Relaxed structures from a DFT study of an adlayer of TiCp on Al-terminated γ-TiAl(110)

They can include metastable forms and reference structures, such as a clean host or a free molecule. Learned potentials proposed many of the starting structures, and made any amorphous part.

A slab (Al64C20H20Ti52), relaxed in rev-vdW-DF2 with the first 64 atoms held:
156
Lattice="13.8647 0 0 -4.3372 13.1689 0 0 0 27.5" pbc="T T F"
Al 5.795 0.823 6
Al 12.727 0.823 6
Al 3.519 2.469 6
Al 10.452 2.469 6
Al 1.244 4.115 6
Al 8.177 4.115 6
Al -1.031 5.761 6
Al 5.901 5.761 6
Al 3.626 7.407 6
Al 10.559 7.407 6
Al 1.351 9.054 6
Al 8.283 9.054 6
Al -0.924 10.7 6
Al 6.008 10.7 6
Al -3.2 12.346 6
Al 3.733 12.346 6
Ti 3.466 0 7.404
Ti 10.399 0 7.404
Ti 1.191 1.646 7.404
Ti 8.123 1.646 7.404
Ti -1.084 3.292 7.404
Ti 5.848 3.292 7.404
Ti 3.573 4.938 7.404
Ti 10.505 4.938 7.404
Ti 1.298 6.584 7.404
Ti 8.23 6.584 7.404
Ti -0.978 8.23 7.404
Ti 5.955 8.23 7.404
Ti -3.253 9.877 7.404
Ti 3.679 9.877 7.404
Ti 1.404 11.523 7.404
Ti 8.337 11.523 7.404
Al 5.795 0.823 8.808
Al 12.727 0.823 8.808
Al 3.519 2.469 8.808
Al 10.452 2.469 8.808
Al 1.244 4.115 8.808
Al 8.177 4.115 8.808
Al -1.031 5.761 8.808
Al 5.901 5.761 8.808
Al 3.626 7.407 8.808
Al 10.559 7.407 8.808
Al 1.351 9.054 8.808
Al 8.283 9.054 8.808
Al -0.924 10.7 8.808
Al 6.008 10.7 8.808
Al -3.2 12.346 8.808
Al 3.733 12.346 8.808
Ti 3.466 0 10.212
Ti 10.399 0 10.212
Ti 1.191 1.646 10.212
Ti 8.123 1.646 10.212
Ti -1.084 3.292 10.212
Ti 5.848 3.292 10.212
Ti 3.573 4.938 10.212
Ti 10.505 4.938 10.212
Ti 1.298 6.584 10.212
Ti 8.23 6.584 10.212
Ti -0.978 8.23 10.212
Ti 5.955 8.23 10.212
Ti -3.253 9.877 10.212
Ti 3.679 9.877 10.212
Ti 1.404 11.523 10.212
Ti 8.337 11.523 10.212
Al 5.777 0.805 11.607
Al 12.707 0.87 11.621
Al 3.532 2.458 11.615
Al 1.232 4.126 11.615
Al 5.921 5.715 11.621
Al -1.013 5.78 11.607
Al 3.608 7.389 11.607
Al 10.539 7.454 11.621
Al 1.363 9.043 11.615
Al -0.937 10.71 11.615
Al 3.753 12.299 11.621
Al -3.182 12.364 11.607
Al 10.45 2.47 11.656
Al 8.179 4.114 11.656
Al 8.281 9.055 11.656
Al 6.01 10.698 11.656
Ti 3.466 0 13.04
Ti 8.075 1.543 12.963
Ti 1.196 1.7 12.995
Ti 3.568 4.885 12.995
Ti 10.553 5.041 12.963
Ti 1.298 6.584 13.04
Ti 5.906 8.128 12.963
Ti -0.973 8.284 12.995
Ti 1.399 11.469 12.995
Ti 8.385 11.626 12.963
Ti 10.399 0 13.125
Ti 5.875 3.236 13.088
Ti 12.754 3.348 13.088
Ti 8.23 6.584 13.125
Ti 3.706 9.821 13.088
Ti 10.585 9.933 13.088
Al 5.755 0.747 14.36
Al 12.741 0.9 14.364
Al 3.51 2.453 14.351
Al 1.254 4.132 14.351
Al 5.888 5.685 14.364
Al -0.991 5.838 14.36
Al 3.586 7.331 14.36
Al 10.572 7.484 14.364
Al 1.341 9.037 14.351
Al -0.915 10.716 14.351
Al 3.719 12.269 14.363
Al -3.16 12.422 14.36
Al 10.449 2.48 14.452
Al 8.18 4.105 14.452
Al 8.28 9.064 14.451
Al 6.011 10.689 14.451
Ti 8.092 1.615 15.624
Ti 10.537 4.969 15.625
Ti 5.923 8.2 15.624
Ti 8.368 11.554 15.624
H 1.081 0.176 16.991
H 3.679 6.412 16.99
H -1.088 6.761 16.991
H 1.516 12.99 16.991
C 6.699 0.467 17.22
C -1.935 6.116 17.221
C 4.526 7.056 17.219
C -4.103 12.7 17.22
H 12.385 0.983 17.275
H 6.239 5.602 17.277
H 10.215 7.568 17.275
H 4.078 12.185 17.275
C 8.054 0.038 17.375
C 10.575 6.546 17.375
C 5.88 6.625 17.376
C 8.408 13.13 17.376
C 6.639 1.851 17.539
H 5.75 2.476 17.488
H -0.987 4.107 17.489
C 11.989 4.733 17.539
C 4.469 8.44 17.537
H 3.581 9.067 17.485
H -3.155 10.69 17.487
C 9.821 11.316 17.538
C 8.823 1.166 17.789
C 9.806 5.419 17.789
C 6.651 7.75 17.79
C 7.638 12.003 17.789
C 7.939 2.283 17.889
C 10.688 4.301 17.889
C 5.769 8.87 17.888
C 8.52 10.885 17.888
H 9.885 1.159 18.018
H 8.743 5.427 18.018
H 7.713 7.742 18.021
H 6.575 12.011 18.019
H 8.204 3.29 18.19
H 10.422 3.294 18.191
H 6.036 9.876 18.19
H 8.254 9.878 18.19

A slab (Al64C20H20Ti52), relaxed in rev-vdW-DF2 with the first 64 atoms held:
156
Lattice="13.8647 0 0 -4.3372 13.1689 0 0 0 27.5" pbc="T T F"
Al 5.795 0.823 6
Al 12.727 0.823 6
Al 3.519 2.469 6
Al 10.452 2.469 6
Al 1.244 4.115 6
Al 8.177 4.115 6
Al -1.031 5.761 6
Al 5.901 5.761 6
Al 3.626 7.407 6
Al 10.559 7.407 6
Al 1.351 9.054 6
Al 8.283 9.054 6
Al -0.924 10.7 6
Al 6.008 10.7 6
Al -3.2 12.346 6
Al 3.733 12.346 6
Ti 3.466 0 7.404
Ti 10.399 0 7.404
Ti 1.191 1.646 7.404
Ti 8.123 1.646 7.404
Ti -1.084 3.292 7.404
Ti 5.848 3.292 7.404
Ti 3.573 4.938 7.404
Ti 10.505 4.938 7.404
Ti 1.298 6.584 7.404
Ti 8.23 6.584 7.404
Ti -0.978 8.23 7.404
Ti 5.955 8.23 7.404
Ti -3.253 9.877 7.404
Ti 3.679 9.877 7.404
Ti 1.404 11.523 7.404
Ti 8.337 11.523 7.404
Al 5.795 0.823 8.808
Al 12.727 0.823 8.808
Al 3.519 2.469 8.808
Al 10.452 2.469 8.808
Al 1.244 4.115 8.808
Al 8.177 4.115 8.808
Al -1.031 5.761 8.808
Al 5.901 5.761 8.808
Al 3.626 7.407 8.808
Al 10.559 7.407 8.808
Al 1.351 9.054 8.808
Al 8.283 9.054 8.808
Al -0.924 10.7 8.808
Al 6.008 10.7 8.808
Al -3.2 12.346 8.808
Al 3.733 12.346 8.808
Ti 3.466 0 10.212
Ti 10.399 0 10.212
Ti 1.191 1.646 10.212
Ti 8.123 1.646 10.212
Ti -1.084 3.292 10.212
Ti 5.848 3.292 10.212
Ti 3.573 4.938 10.212
Ti 10.505 4.938 10.212
Ti 1.298 6.584 10.212
Ti 8.23 6.584 10.212
Ti -0.978 8.23 10.212
Ti 5.955 8.23 10.212
Ti -3.253 9.877 10.212
Ti 3.679 9.877 10.212
Ti 1.404 11.523 10.212
Ti 8.337 11.523 10.212
Al 5.765 0.814 11.611
Al 3.549 2.478 11.612
Al 1.241 4.151 11.613
Al 5.932 5.738 11.621
Al -0.999 5.77 11.624
Al 3.626 7.406 11.609
Al 10.558 7.438 11.609
Al 8.283 9.023 11.61
Al 1.351 9.055 11.609
Al -0.955 10.724 11.621
Al 5.976 10.691 11.623
Al 3.736 12.311 11.616
Al 12.711 0.836 11.659
Al 10.467 2.457 11.658
Al 8.188 4.102 11.65
Al -3.211 12.359 11.651
Ti 8.081 1.549 12.964
Ti 1.232 1.745 12.963
Ti 3.62 4.966 12.995
Ti 10.574 5.005 12.96
Ti 1.315 6.613 13.046
Ti 5.94 8.17 12.998
Ti -0.963 8.291 12.998
Ti 3.662 9.848 13.046
Ti 1.356 11.495 12.996
Ti 8.267 11.458 12.958
Ti 3.432 0.041 13.089
Ti -1.074 3.311 13.126
Ti 5.883 3.253 13.086
Ti 8.274 6.557 13.083
Ti 10.566 9.904 13.084
Ti 6.05 13.152 13.127
Al 10.595 7.462 14.34
Al 8.248 8.998 14.342
Al 5.756 0.775 14.359
Al 3.562 2.518 14.361
Al 1.293 4.196 14.357
Al 5.922 5.741 14.355
Al -0.976 5.827 14.377
Al 3.639 7.393 14.356
Al 1.337 9.067 14.356
Al 5.953 10.633 14.374
Al -0.945 10.72 14.355
Al 3.685 12.263 14.362
Al 12.722 0.826 14.455
Al 10.457 2.468 14.454
Al 8.179 4.097 14.457
Al -3.202 12.363 14.455
Ti 8.118 1.582 15.626
Ti 1.2 1.709 15.622
Ti 10.503 4.985 15.626
Ti 8.337 11.476 15.623
H 1.92 4.479 16.975
H -2.427 7.708 16.971
H 7.347 8.792 17.002
H 2.961 12.033 17.023
H 5.448 0.822 17.083
H 3.805 2.561 17.138
C 6.516 0.959 17.241
C 1.733 3.427 17.188
C 11.025 6.729 17.212
H 8.808 7.061 17.222
C 7.76 9.773 17.235
C 3.161 13.085 17.223
C 2.735 2.406 17.27
H 9.972 9.425 17.313
C 9.654 6.401 17.394
C 9.127 10.096 17.443
H -0.98 5.526 17.526
C 11.798 5.569 17.511
C 6.988 10.945 17.484
H 5.902 10.996 17.468
C 0.499 2.856 17.604
H -0.464 3.356 17.616
C 8.728 0.474 17.662
C 2.105 1.213 17.735
C 7.155 2.154 17.692
H 5.341 13.123 17.728
H 6.674 3.12 17.829
C 9.569 5.049 17.794
C 9.212 11.457 17.814
C 7.886 11.991 17.843
H 2.599 0.26 17.915
C 0.728 1.503 17.942
C 10.898 4.526 17.87
C 8.518 1.842 17.953
H 8.646 4.524 18.014
H -3.732 11.982 18.044
H 7.605 13.006 18.113
H 11.177 3.521 18.177
H -0.028 0.815 18.3
H 9.277 2.524 18.316

A slab (Al64C20H20Ti52, net moment 1 μB), relaxed in rev-vdW-DF2 with the first 64 atoms held:
156
Lattice="13.8647 0 0 -4.3372 13.1689 0 0 0 27.5" pbc="T T F"
Al 5.795 0.823 6
Al 12.727 0.823 6
Al 3.519 2.469 6
Al 10.452 2.469 6
Al 1.244 4.115 6
Al 8.177 4.115 6
Al -1.031 5.761 6
Al 5.901 5.761 6
Al 3.626 7.407 6
Al 10.559 7.407 6
Al 1.351 9.054 6
Al 8.283 9.054 6
Al -0.924 10.7 6
Al 6.008 10.7 6
Al -3.2 12.346 6
Al 3.733 12.346 6
Ti 3.466 0 7.404
Ti 10.399 0 7.404
Ti 1.191 1.646 7.404
Ti 8.123 1.646 7.404
Ti -1.084 3.292 7.404
Ti 5.848 3.292 7.404
Ti 3.573 4.938 7.404
Ti 10.505 4.938 7.404
Ti 1.298 6.584 7.404
Ti 8.23 6.584 7.404
Ti -0.978 8.23 7.404
Ti 5.955 8.23 7.404
Ti -3.253 9.877 7.404
Ti 3.679 9.877 7.404
Ti 1.404 11.523 7.404
Ti 8.337 11.523 7.404
Al 5.795 0.823 8.808
Al 12.727 0.823 8.808
Al 3.519 2.469 8.808
Al 10.452 2.469 8.808
Al 1.244 4.115 8.808
Al 8.177 4.115 8.808
Al -1.031 5.761 8.808
Al 5.901 5.761 8.808
Al 3.626 7.407 8.808
Al 10.559 7.407 8.808
Al 1.351 9.054 8.808
Al 8.283 9.054 8.808
Al -0.924 10.7 8.808
Al 6.008 10.7 8.808
Al -3.2 12.346 8.808
Al 3.733 12.346 8.808
Ti 3.466 0 10.212
Ti 10.399 0 10.212
Ti 1.191 1.646 10.212
Ti 8.123 1.646 10.212
Ti -1.084 3.292 10.212
Ti 5.848 3.292 10.212
Ti 3.573 4.938 10.212
Ti 10.505 4.938 10.212
Ti 1.298 6.584 10.212
Ti 8.23 6.584 10.212
Ti -0.978 8.23 10.212
Ti 5.955 8.23 10.212
Ti -3.253 9.877 10.212
Ti 3.679 9.877 10.212
Ti 1.404 11.523 10.212
Ti 8.337 11.523 10.212
Al 5.797 0.822 11.607
Al 12.714 0.833 11.616
Al 3.513 2.451 11.592
Al 10.436 2.452 11.625
Al 1.189 4.122 11.609
Al 8.136 4.108 11.627
Al -1.034 5.784 11.647
Al 1.375 9.045 11.629
Al 8.315 9.046 11.643
Al -0.892 10.711 11.608
Al 6.03 10.717 11.613
Al 3.749 12.329 11.618
Al -3.189 12.364 11.611
Al 5.892 5.756 11.653
Al 3.627 7.399 11.652
Al 10.557 7.414 11.654
Ti 3.504 0.049 12.992
Ti 1.153 1.638 12.985
Ti 8.076 1.597 13.005
Ti 3.481 4.84 12.968
Ti 10.453 4.933 12.953
Ti 6.034 8.296 12.984
Ti -3.206 9.904 12.976
Ti 1.441 11.516 13.022
Ti 8.403 11.549 13.045
Ti 6.072 13.161 13.048
Ti 5.795 3.284 13.072
Ti 12.72 3.313 13.075
Ti 8.176 6.542 13.117
Ti 1.294 6.573 13.091
Ti -0.932 8.307 13.055
Ti 3.745 9.854 13.074
Al 3.752 12.343 14.343
Al 5.789 0.8 14.351
Al 12.727 0.838 14.36
Al 3.473 2.403 14.36
Al 10.392 2.405 14.373
Al 8.114 4.042 14.379
Al 1.163 4.085 14.364
Al -1.044 5.801 14.4
Al 3.598 7.381 14.438
Al 10.581 7.425 14.439
Al 1.393 9.067 14.354
Al 8.331 9.068 14.45
Al 6.067 10.742 14.364
Al -0.836 10.782 14.356
Al -3.144 12.439 14.372
Al 5.864 5.733 14.466
Ti 3.526 4.865 15.625
Ti 10.457 4.873 15.592
Ti -3.126 9.991 15.617
Ti 5.872 8.254 15.651
H 2.988 2.006 16.895
H 0.952 3.775 17.036
H 3.927 10.285 17.012
H 6.529 11.03 17.02
C 3.088 3.069 17.114
H -0.57 11.083 17.078
C 2.003 4.008 17.196
C 6.143 10.033 17.231
H 8.064 3.959 17.33
C 4.771 9.658 17.289
C -1.569 10.687 17.258
H 10.249 2.359 17.401
C 9.097 4.29 17.419
C -2.76 11.465 17.42
H -2.828 12.549 17.358
C 10.251 3.445 17.457
H -1.204 8.492 17.48
C -1.893 9.331 17.544
H 5.254 3.279 17.65
C 4.26 3.718 17.599
C 9.531 5.63 17.628
H 8.889 6.508 17.62
C 6.92 8.908 17.64
C 11.385 4.272 17.694
C 2.524 5.225 17.727
C 4.694 8.313 17.715
H 7.999 8.879 17.73
H 12.415 3.932 17.772
C 10.942 5.616 17.8
C 10.058 10.581 17.802
H 1.952 6.132 17.915
H 3.775 7.755 17.852
C 6.026 7.843 17.933
C 10.597 9.267 17.881
C 3.91 5.035 17.976
H 11.578 6.481 17.969
H 9.031 10.87 18.01
H 10.055 8.365 18.153
H 6.322 6.856 18.281
H 4.59 5.77 18.389

A slab (Al64C20H20Ti52, net moment 1 μB), relaxed in rev-vdW-DF2 with the first 64 atoms held:
156
Lattice="13.8647 0 0 -4.3372 13.1689 0 0 0 27.5" pbc="T T F"
Al 5.795 0.823 6
Al 12.727 0.823 6
Al 3.519 2.469 6
Al 10.452 2.469 6
Al 1.244 4.115 6
Al 8.177 4.115 6
Al -1.031 5.761 6
Al 5.901 5.761 6
Al 3.626 7.407 6
Al 10.559 7.407 6
Al 1.351 9.054 6
Al 8.283 9.054 6
Al -0.924 10.7 6
Al 6.008 10.7 6
Al -3.2 12.346 6
Al 3.733 12.346 6
Ti 3.466 0 7.404
Ti 10.399 0 7.404
Ti 1.191 1.646 7.404
Ti 8.123 1.646 7.404
Ti -1.084 3.292 7.404
Ti 5.848 3.292 7.404
Ti 3.573 4.938 7.404
Ti 10.505 4.938 7.404
Ti 1.298 6.584 7.404
Ti 8.23 6.584 7.404
Ti -0.978 8.23 7.404
Ti 5.955 8.23 7.404
Ti -3.253 9.877 7.404
Ti 3.679 9.877 7.404
Ti 1.404 11.523 7.404
Ti 8.337 11.523 7.404
Al 5.795 0.823 8.808
Al 12.727 0.823 8.808
Al 3.519 2.469 8.808
Al 10.452 2.469 8.808
Al 1.244 4.115 8.808
Al 8.177 4.115 8.808
Al -1.031 5.761 8.808
Al 5.901 5.761 8.808
Al 3.626 7.407 8.808
Al 10.559 7.407 8.808
Al 1.351 9.054 8.808
Al 8.283 9.054 8.808
Al -0.924 10.7 8.808
Al 6.008 10.7 8.808
Al -3.2 12.346 8.808
Al 3.733 12.346 8.808
Ti 3.466 0 10.212
Ti 10.399 0 10.212
Ti 1.191 1.646 10.212
Ti 8.123 1.646 10.212
Ti -1.084 3.292 10.212
Ti 5.848 3.292 10.212
Ti 3.573 4.938 10.212
Ti 10.505 4.938 10.212
Ti 1.298 6.584 10.212
Ti 8.23 6.584 10.212
Ti -0.978 8.23 10.212
Ti 5.955 8.23 10.212
Ti -3.253 9.877 10.212
Ti 3.679 9.877 10.212
Ti 1.404 11.523 10.212
Ti 8.337 11.523 10.212
Al 5.786 0.796 11.618
Al 12.722 0.864 11.635
Al 3.541 2.458 11.618
Al 1.246 4.114 11.606
Al 5.917 5.74 11.627
Al -1.017 5.772 11.596
Al 3.626 7.373 11.607
Al 10.536 7.457 11.6
Al 1.338 9.038 11.609
Al 8.261 9.049 11.642
Al -0.938 10.711 11.615
Al 3.748 12.316 11.642
Al -3.191 12.37 11.625
Al 10.457 2.482 11.654
Al 8.184 4.117 11.654
Al 5.998 10.7 11.658
Ti 8.095 1.552 12.979
Ti 1.228 1.712 13.008
Ti 3.589 4.904 13.019
Ti 10.564 5.061 12.971
Ti 1.262 6.531 12.991
Ti -0.98 8.27 12.978
Ti 3.665 9.82 12.984
Ti 1.396 11.45 13.045
Ti 8.319 11.568 12.953
Ti -0.861 13.162 13.05
Ti 10.425 0.065 13.126
Ti 5.891 3.234 13.078
Ti -1.09 3.349 13.075
Ti 8.241 6.594 13.089
Ti 5.898 8.163 13.055
Ti 10.572 9.932 13.063
Al 3.533 2.455 14.347
Al 5.902 5.712 14.349
Al 10.568 7.508 14.34
Al 5.775 0.759 14.371
Al 12.779 0.907 14.395
Al 1.266 4.128 14.355
Al 8.18 4.147 14.443
Al -0.987 5.823 14.368
Al 3.58 7.291 14.351
Al 1.276 8.969 14.364
Al 8.243 9.054 14.386
Al -0.944 10.694 14.356
Al 5.992 10.669 14.448
Al 3.732 12.285 14.437
Al -3.164 12.424 14.369
Al 10.472 2.534 14.467
Ti 8.121 1.689 15.645
Ti 10.503 5.062 15.632
Ti 3.599 9.697 15.632
Ti 8.383 11.568 15.597
H -2.56 7.93 16.793
C 11.036 6.911 17.072
H 3.993 6.975 17.107
H 5.424 1.818 17.202
H -0.816 5.91 17.214
H 1.477 7.961 17.177
H 2.344 12.601 17.249
C -1.898 5.844 17.302
C 3.72 8.014 17.279
C 2.389 8.53 17.345
H 0.742 0.058 17.45
C 7.145 0.399 17.42
C 6.485 1.658 17.381
H 8.819 7.019 17.38
C 9.746 6.457 17.465
H -3.211 10.561 17.451
C 9.694 11.065 17.54
C 9.492 12.47 17.52
C 4.614 9.064 17.647
C 8.093 12.715 17.628
H 11.954 0.525 17.654
C 8.511 0.635 17.729
C 7.442 2.671 17.662
H 7.226 3.734 17.721
H 5.696 8.981 17.717
H 8.254 9.364 17.744
C 2.467 9.887 17.748
C 8.428 10.434 17.662
C 7.433 11.456 17.719
C 11.235 4.739 17.828
H 6.367 11.295 17.84
H 4.962 13.058 17.785
C 8.698 2.029 17.89
C 9.867 5.129 17.927
C 3.833 10.217 17.939
H 1.619 10.556 17.877
H 9.64 2.503 18.143
H 11.659 3.783 18.128
H 9.053 4.529 18.313
H 4.204 11.178 18.28

A slab (Al64C25H25Ti53), relaxed in rev-vdW-DF2 with the first 64 atoms held:
167
Lattice="13.8647 0 0 -4.3372 13.1689 0 0 0 27.5" pbc="T T F"
Al 5.795 0.823 6
Al 12.727 0.823 6
Al 3.519 2.469 6
Al 10.452 2.469 6
Al 1.244 4.115 6
Al 8.177 4.115 6
Al -1.031 5.761 6
Al 5.901 5.761 6
Al 3.626 7.407 6
Al 10.559 7.407 6
Al 1.351 9.054 6
Al 8.283 9.054 6
Al -0.924 10.7 6
Al 6.008 10.7 6
Al -3.2 12.346 6
Al 3.733 12.346 6
Ti 3.466 0 7.404
Ti 10.399 0 7.404
Ti 1.191 1.646 7.404
Ti 8.123 1.646 7.404
Ti -1.084 3.292 7.404
Ti 5.848 3.292 7.404
Ti 3.573 4.938 7.404
Ti 10.505 4.938 7.404
Ti 1.298 6.584 7.404
Ti 8.23 6.584 7.404
Ti -0.978 8.23 7.404
Ti 5.955 8.23 7.404
Ti -3.253 9.877 7.404
Ti 3.679 9.877 7.404
Ti 1.404 11.523 7.404
Ti 8.337 11.523 7.404
Al 5.795 0.823 8.808
Al 12.727 0.823 8.808
Al 3.519 2.469 8.808
Al 10.452 2.469 8.808
Al 1.244 4.115 8.808
Al 8.177 4.115 8.808
Al -1.031 5.761 8.808
Al 5.901 5.761 8.808
Al 3.626 7.407 8.808
Al 10.559 7.407 8.808
Al 1.351 9.054 8.808
Al 8.283 9.054 8.808
Al -0.924 10.7 8.808
Al 6.008 10.7 8.808
Al -3.2 12.346 8.808
Al 3.733 12.346 8.808
Ti 3.466 0 10.212
Ti 10.399 0 10.212
Ti 1.191 1.646 10.212
Ti 8.123 1.646 10.212
Ti -1.084 3.292 10.212
Ti 5.848 3.292 10.212
Ti 3.573 4.938 10.212
Ti 10.505 4.938 10.212
Ti 1.298 6.584 10.212
Ti 8.23 6.584 10.212
Ti -0.978 8.23 10.212
Ti 5.955 8.23 10.212
Ti -3.253 9.877 10.212
Ti 3.679 9.877 10.212
Ti 1.404 11.523 10.212
Ti 8.337 11.523 10.212
Al 5.776 0.807 11.611
Al 3.552 2.463 11.595
Al 1.224 4.147 11.597
Al 8.19 4.106 11.648
Al 5.934 5.717 11.608
Al -1.016 5.774 11.612
Al 3.603 7.406 11.582
Al 10.536 7.447 11.61
Al 8.271 9.036 11.644
Al 1.35 9.06 11.607
Al -0.951 10.729 11.62
Al 3.749 12.3 11.616
Al -3.195 12.371 11.639
Al 12.717 0.854 11.662
Al 10.469 2.46 11.662
Al 5.996 10.689 11.658
Ti 3.591 4.931 12.921
Ti 8.1 1.537 12.96
Ti 1.238 1.755 12.979
Ti 10.556 5.02 12.952
Ti 1.289 6.61 13.013
Ti 5.882 8.114 12.977
Ti -0.994 8.302 12.98
Ti 1.378 11.489 12.998
Ti 8.332 11.541 12.955
Ti 3.452 0.04 13.086
Ti 5.893 3.241 13.068
Ti -1.084 3.332 13.13
Ti 8.228 6.563 13.117
Ti 3.679 9.827 13.08
Ti 10.552 9.932 13.099
Ti 6.08 13.141 13.149
Al 3.587 2.534 14.342
Al 1.287 4.229 14.341
Al 3.554 7.327 14.33
Al 10.572 7.473 14.328
Al 1.314 9.051 14.334
Al -0.941 10.723 14.347
Al 5.77 0.771 14.362
Al 5.882 5.658 14.363
Al -0.988 5.851 14.358
Al 8.232 9.013 14.417
Al 3.71 12.272 14.354
Al -3.178 12.411 14.435
Al 12.751 0.86 14.483
Al 10.459 2.469 14.458
Al 8.185 4.086 14.451
Al 5.978 10.651 14.478
Ti 8.115 1.589 15.627
Ti 1.277 1.82 15.645
Ti 10.52 4.991 15.613
Ti 5.815 8.119 15.646
Ti 8.394 11.452 15.682
H 3.075 6.731 16.604
H 3.897 3.223 16.762
H 1.651 4.726 16.825
C 4.025 7.182 16.898
H 3.587 11.911 16.944
C 2.9 2.855 17.011
C 1.701 3.658 17.04
H -2.141 7.608 16.98
H 5.684 0.246 17.09
H 5.364 5.375 17.081
C 6.699 0.608 17.249
C 5.228 6.449 17.195
C 11.214 6.677 17.226
H 9.052 7.236 17.152
H 10.496 9.683 17.16
C 3.553 12.98 17.156
H 3.454 9.311 17.319
C 9.813 6.489 17.361
C 4.186 8.511 17.401
C 9.707 10.389 17.407
H -3.056 12.316 17.422
H -0.936 5.284 17.546
C 11.854 5.445 17.528
C 9.865 11.792 17.513
H 10.028 0.309 17.632
C 8.983 0.61 17.604
C 2.602 1.61 17.644
C 0.687 2.888 17.687
C 9.576 5.147 17.749
H 7.936 9.076 17.673
C 8.352 10.074 17.655
H 3.296 0.784 17.785
C 7.073 1.887 17.751
C 8.586 12.357 17.82
H 6.4 2.723 17.934
H -0.339 3.197 17.869
C 10.847 4.492 17.854
H 8.599 4.713 17.939
C 6.116 7.343 17.859
C 7.652 11.289 17.899
H 12.695 0.238 17.977
C 8.474 1.88 17.971
C 5.463 8.604 17.983
C 1.253 1.646 18.06
H 6.593 11.393 18.123
H 11.023 3.462 18.154
H 7.095 7.085 18.256
H 9.059 2.704 18.361
H 5.876 9.489 18.455
H 0.736 0.856 18.592

A slab (Al64C25H25Ti53, net moment 0.3 μB), relaxed in rev-vdW-DF2 with the first 64 atoms held:
167
Lattice="13.8647 0 0 -4.3372 13.1689 0 0 0 27.5" pbc="T T F"
Al 5.795 0.823 6
Al 12.727 0.823 6
Al 3.519 2.469 6
Al 10.452 2.469 6
Al 1.244 4.115 6
Al 8.177 4.115 6
Al -1.031 5.761 6
Al 5.901 5.761 6
Al 3.626 7.407 6
Al 10.559 7.407 6
Al 1.351 9.054 6
Al 8.283 9.054 6
Al -0.924 10.7 6
Al 6.008 10.7 6
Al -3.2 12.346 6
Al 3.733 12.346 6
Ti 3.466 0 7.404
Ti 10.399 0 7.404
Ti 1.191 1.646 7.404
Ti 8.123 1.646 7.404
Ti -1.084 3.292 7.404
Ti 5.848 3.292 7.404
Ti 3.573 4.938 7.404
Ti 10.505 4.938 7.404
Ti 1.298 6.584 7.404
Ti 8.23 6.584 7.404
Ti -0.978 8.23 7.404
Ti 5.955 8.23 7.404
Ti -3.253 9.877 7.404
Ti 3.679 9.877 7.404
Ti 1.404 11.523 7.404
Ti 8.337 11.523 7.404
Al 5.795 0.823 8.808
Al 12.727 0.823 8.808
Al 3.519 2.469 8.808
Al 10.452 2.469 8.808
Al 1.244 4.115 8.808
Al 8.177 4.115 8.808
Al -1.031 5.761 8.808
Al 5.901 5.761 8.808
Al 3.626 7.407 8.808
Al 10.559 7.407 8.808
Al 1.351 9.054 8.808
Al 8.283 9.054 8.808
Al -0.924 10.7 8.808
Al 6.008 10.7 8.808
Al -3.2 12.346 8.808
Al 3.733 12.346 8.808
Ti 3.466 0 10.212
Ti 10.399 0 10.212
Ti 1.191 1.646 10.212
Ti 8.123 1.646 10.212
Ti -1.084 3.292 10.212
Ti 5.848 3.292 10.212
Ti 3.573 4.938 10.212
Ti 10.505 4.938 10.212
Ti 1.298 6.584 10.212
Ti 8.23 6.584 10.212
Ti -0.978 8.23 10.212
Ti 5.955 8.23 10.212
Ti -3.253 9.877 10.212
Ti 3.679 9.877 10.212
Ti 1.404 11.523 10.212
Ti 8.337 11.523 10.212
Al 5.779 0.817 11.6
Al 12.699 0.839 11.619
Al 3.521 2.45 11.59
Al 10.437 2.472 11.65
Al 1.201 4.122 11.604
Al -1.02 5.786 11.617
Al 3.63 7.389 11.649
Al 10.551 7.434 11.645
Al 1.373 9.03 11.62
Al 8.31 9.056 11.647
Al -0.905 10.706 11.6
Al 6.026 10.719 11.616
Al 3.751 12.308 11.603
Al -3.2 12.369 11.599
Al 8.158 4.114 11.655
Al 5.904 5.741 11.655
Ti 3.494 0.04 12.983
Ti 1.148 1.642 12.973
Ti 8.059 1.559 12.964
Ti 3.507 4.832 12.966
Ti 10.519 5.026 12.983
Ti -0.948 8.29 13.042
Ti 6.03 8.272 12.974
Ti -3.217 9.931 12.989
Ti 1.409 11.474 12.973
Ti 8.383 11.575 13.041
Ti 10.375 0.005 13.09
Ti 5.827 3.257 13.102
Ti 12.728 3.339 13.068
Ti 8.195 6.541 13.135
Ti 1.305 6.558 13.095
Ti 3.736 9.837 13.068
Al 12.721 0.865 14.347
Al 3.469 2.397 14.349
Al 1.172 4.073 14.348
Al 6.05 10.722 14.348
Al -0.835 10.775 14.348
Al 3.713 12.268 14.328
Al -3.162 12.464 14.348
Al 5.743 0.754 14.356
Al 10.439 2.452 14.449
Al -1.026 5.81 14.356
Al 3.604 7.374 14.439
Al 10.574 7.47 14.435
Al 1.386 9.058 14.352
Al 8.327 9.089 14.446
Al 8.151 4.073 14.465
Al 5.868 5.719 14.465
Ti 8.106 1.557 15.636
Ti 3.505 4.857 15.627
Ti 5.891 8.225 15.643
Ti -3.135 10.071 15.633
Ti 10.499 4.908 15.66
H 3.25 1.959 16.867
H 2.601 12.046 16.913
H 1.024 3.456 16.988
H -0.802 11.679 17.024
C 3.226 3.029 17.082
H -0.581 4.985 17.069
H 4.121 10.309 17.131
H 6.775 10.866 17.081
H -3.257 12.815 17.125
C 2.033 3.826 17.166
H -2.008 7.255 17.191
C -1.735 11.162 17.242
C 3.052 12.999 17.188
C -1.641 5.053 17.294
C 6.319 9.901 17.297
C -3.035 11.76 17.275
H 5.241 12.539 17.317
C 8.765 0.079 17.439
H 5.589 1.143 17.416
C 11.475 6.259 17.387
C 4.928 9.619 17.36
C 6.67 1.032 17.451
C 4.304 3.809 17.597
C 11.365 3.969 17.632
C 7.022 8.71 17.638
H 11.657 2.923 17.676
H 5.344 3.505 17.655
C 2.393 5.085 17.729
C 4.763 8.264 17.724
H 8.1 8.604 17.69
H -1.047 9.1 17.741
C -1.864 9.814 17.669
C 9.909 10.768 17.725
C 8.907 1.424 17.849
C 10.156 5.922 17.785
C 7.608 2.021 17.862
C 10.086 4.517 17.947
H 1.717 5.917 17.916
H 9.321 6.61 17.902
C 6.063 7.693 17.898
H 3.805 7.771 17.85
H 8.848 10.919 17.9
C 3.784 5.063 17.995
C 10.637 9.57 17.966
H 9.84 1.893 18.139
H 7.37 3.034 18.174
H 6.293 6.67 18.187
H 9.208 3.971 18.267
H 10.231 8.635 18.342
H 4.358 5.866 18.44
